Relaxed crystal structures

MoMn5C2 (Cmmm), relaxed in r2SCAN:
{"group": "Cmmm", "cell": {"a": 11.526, "b": 4.029, "c": 4.012}, "sites": [["Mo", "2a", 0, 0, 0], ["Mn", "2c", 0.5, 0, 0.5], ["Mn", "4h", 0.1651, 0, 0.5], ["Mn", "4g", 0.3482, 0, 0], ["C", "4h", 0.3352, 0, 0.5]]}

MoMn3C (P-4m2), relaxed in r2SCAN:
{"group": "P-4m2", "cell": {"a": 3.922, "c": 3.863}, "sites": [["Mo", "1a", 0, 0, 0], ["Mn", "1b", 0.5, 0.5, 0], ["Mn", "2g", 0, 0.5, 0.4675], ["C", "1c", 0.5, 0.5, 0.5]]}

MoMn5C3 (Cm), relaxed in r2SCAN:
{"group": "Cm", "cell": {"a": 4.976, "b": 8.581, "c": 4.514, "beta": 88.49}, "sites": [["Mo", "2a", 0.336, 0, 0.25], ["Mn", "4b", 0.8296, 0.1698, 0.2649], ["Mn", "2a", 0.6478, 0, 0.7749], ["Mn", "4b", 0.1543, 0.169, 0.76], ["C", "2a", 0.979, 0, 1.0098], ["C", "4b", -0.0013, 0.3324, 0.521]]}

MoMn5C3 (Cm), relaxed in PBEsol:
{"group": "Cm", "cell": {"a": 4.816, "b": 8.288, "c": 4.445, "beta": 87.85}, "sites": [["Mo", "2a", 0.336, 0, 0.25], ["Mn", "4b", 0.8327, 0.171, 0.2621], ["Mn", "2a", 0.6447, 0, 0.774], ["Mn", "4b", 0.164, 0.1685, 0.7664], ["C", "2a", 0.9745, 0, -0.0005], ["C", "4b", 0.005, 0.3289, 0.5267]]}

MoMn4C2 (C2/c), relaxed in r2SCAN:
{"group": "C2/c", "cell": {"a": 12.134, "b": 4.876, "c": 5.364, "beta": 97.81}, "sites": [["Mo", "4e", 0, 0.5772, 0.25], ["Mn", "8f", 0.1005, 0.0713, 0.4093], ["Mn", "8f", 0.2148, 0.5879, 0.3073], ["C", "8f", 0.11, 0.2952, 0.0898]]}

MoFeC (Pna21), relaxed in r2SCAN:
{"group": "Pna2_1", "cell": {"a": 5.121, "b": 5.776, "c": 4.579}, "sites": [["Mo", "4a", 0.077, 0.8694, 0.25], ["Fe", "4a", 0.0828, 0.3651, 0.2585], ["C", "4a", 0.266, 0.1169, 0.0116]]}

Mo9Mn3C4 (P63/mmc), relaxed in r2SCAN:
{"group": "P6_3/mmc", "cell": {"a": 7.943, "c": 7.707}, "sites": [["Mo", "12k", 0.2069, 0.4138, 0.0706], ["Mo", "6h", 0.5533, 0.1066, 0.25], ["Mn", "6h", 0.8955, 0.791, 0.25], ["C", "6g", 0.5, 0, 0], ["C", "2c", "1/3", "2/3", 0.25]]}

MoMn2C (Cmcm), relaxed in r2SCAN:
{"group": "Cmcm", "cell": {"a": 2.782, "b": 8.415, "c": 7.577}, "sites": [["Mo", "4c", 0, 0.4077, 0.25], ["Mn", "8f", 0, 0.1355, 0.068], ["C", "4c", 0, 0.6962, 0.25]]}

MoMn2C (Cmcm), relaxed in PBEsol:
{"group": "Cmcm", "cell": {"a": 2.746, "b": 8.393, "c": 6.958}, "sites": [["Mo", "4c", 0, 0.4218, 0.25], ["Mn", "8f", 0, 0.142, 0.0681], ["C", "4c", 0, 0.7166, 0.25]]}
